Relaxed surfaces of CoSeTe (P213)

Miller indices refer to the conventional cell with roughly a = 6.1 Å. A slab's termination, or an adsorbate's site, needn't be the most stable one. Unless it was free, the lattice is the bulk crystal's, which may come from another functional.

A (100) slab (8 Co, 8 Se and 8 Te atoms, net moment 8 μB), relaxed in r2SCAN:
24
Lattice="6.1398 0 0 0 6.1398 0 0 0 25.0201" pbc="T T F"
Te 0.81 5.308 7.001
Se 2.285 2.224 7.129
Co 3.054 0.093 7.917
Co 0.126 3.047 7.995
Se 5.389 0.764 8.425
Te 3.846 3.848 8.467
Te 2.295 0.784 10.226
Se 0.761 3.839 10.246
Co 6.1 6.097 10.915
Co 3.031 3.139 10.974
Te 5.367 2.305 11.707
Se 3.829 5.392 11.693
Se 2.311 2.322 13.328
Te 0.773 5.374 13.313
Co 3.109 0.069 14.046
Co 0.04 3.027 14.105
Se 5.379 0.77 14.774
Te 3.845 3.853 14.794
Te 2.293 0.778 16.553
Se 0.751 3.834 16.595
Co 6.013 6.117 17.025
Co 3.086 3.163 17.103
Se 3.855 5.294 17.892
Te 5.33 2.238 18.02

A (100) slab with CO2H added as an adsorbate (1 C, 8 Co, 1 H, 2 O, 8 Se and 8 Te atoms, net moment 7 μB), relaxed in r2SCAN with the first 12 atoms held:
28
Lattice="6.1398 0 0 0 6.1398 0 0 0 25.0201" pbc="T T F"
Te 0.81 5.308 5.751
Se 2.285 2.224 5.879
Co 3.054 0.093 6.667
Co 0.126 3.047 6.745
Se 5.389 0.764 7.175
Te 3.846 3.848 7.217
Te 2.295 0.784 8.976
Se 0.761 3.839 8.996
Co 3.031 3.139 9.724
Co 6.1 6.097 9.665
Se 3.829 5.392 10.443
Te 5.367 2.305 10.457
Te 0.771 5.367 12.047
Se 2.314 2.32 12.072
Co 3.1 0.063 12.804
Co 0.042 3.025 12.859
Se 5.377 0.765 13.497
Te 3.823 3.832 13.578
Se 0.745 3.797 15.248
Te 2.295 0.763 15.279
Co 6.008 6.101 15.727
Co 3.043 3.142 15.951
Se 3.89 5.309 16.603
Te 5.338 2.238 16.715
C 2.549 2.868 17.781
O 1.702 3.806 18.29
O 2.956 1.976 18.502
H 1.563 3.58 19.225

A (100) slab with CO2H added as an adsorbate (1 C, 8 Co, 1 H, 2 O, 8 Se and 8 Te atoms, net moment 7 μB), relaxed in r2SCAN with the first 12 atoms held:
28
Lattice="6.1398 0 0 0 6.1398 0 0 0 25.0201" pbc="T T F"
Te 0.81 5.308 5.751
Se 2.285 2.224 5.879
Co 3.054 0.093 6.667
Co 0.126 3.047 6.745
Se 5.389 0.764 7.175
Te 3.846 3.848 7.217
Te 2.295 0.784 8.976
Se 0.761 3.839 8.996
Co 3.031 3.139 9.724
Co 6.1 6.097 9.665
Se 3.829 5.392 10.443
Te 5.367 2.305 10.457
Te 0.767 5.361 12.034
Se 2.311 2.32 12.058
Co 3.099 0.049 12.79
Co 0.039 3.024 12.841
Se 5.381 0.767 13.491
Te 3.834 3.812 13.582
Te 2.305 0.736 15.228
Se 0.744 3.787 15.152
Co 6.015 6.098 15.713
Co 3.077 3.109 15.861
Se 3.908 5.26 16.539
Te 5.358 2.248 16.766
O 2.316 2.915 17.636
O 3.816 1.52 18.576
C 2.775 2.198 18.579
H 2.155 2.194 19.489
